Relaxed crystal structures

PbF4 (P4/nbm), relaxed in r2SCAN+rVV10:
{"group": "P4/nbm", "origin": 2, "cell": {"a": 5.064, "c": 4.998}, "sites": [["Pb", "2a", 0.25, 0.25, 0], ["F", "8m", 0.0665, -0.0665, 0.2296]]}

BaPbF6 (R-3m), relaxed in r2SCAN+rVV10:
{"group": "R-3m", "cell": {"a": 7.553, "c": 7.54}, "sites": [["Pb", "3a", 0, 0, 0], ["Ba", "3b", 0, 0, 0.5], ["F", "18h", 0.1218, -0.1218, 0.1752]]}

PbF4 (I41/a), relaxed in r2SCAN+rVV10:
{"group": "I4_1/a", "origin": 2, "cell": {"a": 5.004, "c": 10.177}, "sites": [["Pb", "4a", 0, 0.25, 0.125], ["F", "16f", 0.2117, -0.0859, 0.0499]]}

PbSnF8 (I-4m2), relaxed in r2SCAN+rVV10:
{"group": "I-4m2", "cell": {"a": 6.492, "c": 5.799}, "sites": [["Pb", "2a", 0, 0, 0], ["Sn", "2d", 0, 0.5, 0.75], ["F", "8i", 0.3152, 0, -0.0681], ["F", "8i", 0.1995, 0, 0.3248]]}

PbF4 (I41/amd), relaxed in r2SCAN:
{"group": "I4_1/amd", "origin": 2, "cell": {"a": 6.636, "c": 6.006}, "sites": [["Pb", "4a", 0, 0.75, 0.125], ["F", "16h", 0, 0.0587, 0.1944]]}
